Relaxed point defects in SiC2N4 (Pn-3m)

Each is one defect in a periodic cell, named by the atoms that it adds and removes. Nearby atoms may have rearranged, and its site needn't be the most stable one. Unless it was free, the lattice is the bulk crystal's, which may come from another functional.

Mn in place of one Si atom (C16MnN32Si7, charge -2, atomic moments summing to 4.6 μB), loosely relaxed in r2SCAN:
56
Lattice="6.6413 -6.6413 -6.6413 6.6413 6.6413 -6.6413 6.6413 -6.6413 6.6413" pbc="T T T"
C 13.568 -3.029 -10.13
N 12.867 -2.181 -9.64
N 10.466 -0.888 -9.251
Si 11.808 -1.563 -8.452
N 12.627 -0.275 -7.693
N 11.407 -2.742 -7.374
C 10.448 -3.297 -6.783
C 16.516 -3.395 -6.731
C 9.997 3.149 -6.611
C 13.11 -6.572 -6.522
C 6.526 -0.12 -6.358
N 7.051 -6.061 -6.185
N 9.586 -3.865 -6.197
N 9.383 2.251 -6.072
N 15.885 -4.152 -6.035
N 13.746 -5.852 -5.787
N 7.041 0.823 -5.796
Mn 8.325 -4.968 -5.03
Si 14.923 -5 -4.955
Si 8.293 1.591 -4.974
N 15.881 -6.067 -4.085
N 9.079 0.486 -3.984
N 7.671 2.803 -3.995
N 9.469 -6.206 -3.891
N 14.199 -3.924 -3.894
N 7.203 -3.735 -3.86
C 9.74 -0.384 -3.471
C 16.518 -6.78 -3.349
C 6.395 -3.046 -3.329
C 13.408 -10.017 -3.167
C 10.311 -6.731 -3.24
C 13.481 -3.209 -3.238
N 10.37 -1.286 -2.97
N 5.518 -2.303 -2.835
N 11.244 -7.24 -2.578
N 12.837 -2.457 -2.551
N 12.783 -9.52 -2.267
N 3.584 -0.497 -2.16
Si 11.51 -1.728 -1.778
Si 4.781 -1.559 -1.574
Si 11.736 -8.4 -1.522
N 11.912 -0.386 -0.906
N 10.462 -9.28 -0.824
N 10.78 -2.942 -0.827
N 5.838 -0.652 -0.606
N 4.004 -2.643 -0.517
N 12.615 -7.692 -0.244
C 6.672 -6.341 -0.247
C 12.846 0.08 -0.207
C 10.133 -3.503 0.017
N 7.343 -5.714 0.539
N 9.537 -4.098 0.889
Si 8.317 -4.95 1.668
N 7.4 -3.868 2.568
N 8.987 -6.115 2.678
C 9.63 -6.618 3.572

Mn in place of one Si atom (C16MnN32Si7, atomic moments summing to 2.8 μB), loosely relaxed in r2SCAN:
56
Lattice="6.6413 -6.6413 -6.6413 6.6413 6.6413 -6.6413 6.6413 -6.6413 6.6413" pbc="T T T"
C 13.393 -3.198 -9.981
C 9.93 -0.001 -9.927
N 12.701 -2.511 -9.271
N 10.695 -0.62 -9.23
Si 11.63 -1.654 -8.295
N 10.609 -2.741 -7.501
N 12.467 -0.754 -7.149
C 9.91 -3.561 -6.952
C 13.156 -6.571 -6.58
C 19.49 -6.253 -6.624
C 16.682 -3.415 -6.568
N 9.244 -4.446 -6.451
C 13.21 -0.028 -6.535
N 7.248 0.856 -5.974
N 9.373 2.603 -6.005
N 13.835 -5.87 -5.874
N 15.905 -4.083 -5.935
N 6.631 -5.423 -5.839
Mn 8.251 -5.053 -5.049
Si 8.332 1.72 -5.025
Si 14.897 -4.974 -4.928
N 9.054 -6.374 -4.052
N 9.205 0.655 -4.063
N 15.803 -6.026 -3.981
N 14.015 -3.93 -3.951
N 7.468 2.779 -4.045
N 7.955 -3.711 -3.853
C 9.876 -0.096 -3.401
C 13.356 -9.96 -3.283
C 9.797 -6.922 -3.261
C 7.06 -3.137 -3.256
C 13.364 -3.22 -3.226
N 4.097 -0.859 -2.787
N 10.53 -0.876 -2.754
N 12.653 -9.242 -2.617
N 6.259 -2.509 -2.603
N 10.54 -7.502 -2.505
N 12.744 -2.495 -2.486
Si 5.081 -1.688 -1.71
Si 11.581 -1.604 -1.657
Si 11.662 -8.365 -1.585
N 4.162 -2.821 -0.876
N 12.563 -7.269 -0.692
N 10.698 -2.624 -0.652
N 12.345 -0.419 -0.734
N 10.832 -9.403 -0.56
N 5.803 -0.614 -0.634
C 3.44 -3.416 -0.114
C 13.235 -6.539 -0.008
C 9.984 -3.341 0.003
N 7.293 -5.948 0.744
N 9.281 -4.066 0.662
Si 8.333 -5.013 1.676
N 9.301 -6.011 2.619
N 7.428 -4.02 2.687
C 10.019 -6.747 3.246

Mn in place of one Si atom (C16MnN32Si7, charge +2, atomic moments summing to 1.1 μB), loosely relaxed in r2SCAN:
56
Lattice="6.6413 -6.6413 -6.6413 6.6413 6.6413 -6.6413 6.6413 -6.6413 6.6413" pbc="T T T"
C 13.338 -3.277 -9.986
C 9.926 -0.038 -9.913
N 12.626 -2.622 -9.259
N 10.601 -0.737 -9.192
Si 11.651 -1.676 -8.296
N 10.698 -2.737 -7.325
N 12.557 -0.737 -7.243
C 10.042 3.205 -6.751
C 10.139 -3.575 -6.687
C 13.237 -6.635 -6.582
C 13.27 -0.025 -6.578
N 6.915 -5.468 -5.995
N 9.641 -4.507 -6.047
N 7.263 0.757 -6.005
N 9.325 2.589 -6.01
N 13.906 -5.903 -5.901
N 15.945 -4.066 -5.921
Mn 8.298 -4.99 -5.019
Si 8.298 1.671 -5.04
Si 14.932 -4.981 -4.937
N 9.196 0.611 -4.086
N 7.416 2.727 -4.066
N 8.792 -6.357 -4.034
N 15.889 -5.991 -3.986
N 13.998 -3.972 -3.962
N 7.846 -3.621 -4.017
C 9.919 -0.027 -3.368
C 13.267 -9.945 -3.304
C 9.683 -6.867 -3.345
C 13.332 -3.268 -3.252
C 6.956 -3.111 -3.329
C 3.369 -0.026 -3.332
N 12.552 -9.22 -2.655
N 10.478 -7.456 -2.681
N 6.163 -2.52 -2.663
N 4.081 -0.766 -2.696
N 10.638 -0.681 -2.648
N 12.674 -2.551 -2.532
Si 11.58 -8.294 -1.653
Si 5.032 -1.683 -1.667
Si 11.582 -1.636 -1.663
N 4.132 -2.838 -0.868
N 12.471 -7.142 -0.84
N 10.652 -2.597 -0.654
N 10.681 -9.246 -0.615
N 5.908 -0.725 -0.614
N 12.497 -0.583 -0.648
C 13.196 -6.522 -0.095
C 13.06 -13.035 -0.006
C 9.952 -3.312 0.022
C 9.985 -9.976 0.051
N 7.339 -5.959 0.73
N 9.251 -4.025 0.693
Si 8.307 -4.984 1.702
N 9.302 -5.93 2.673
N 7.341 -4.027 2.694
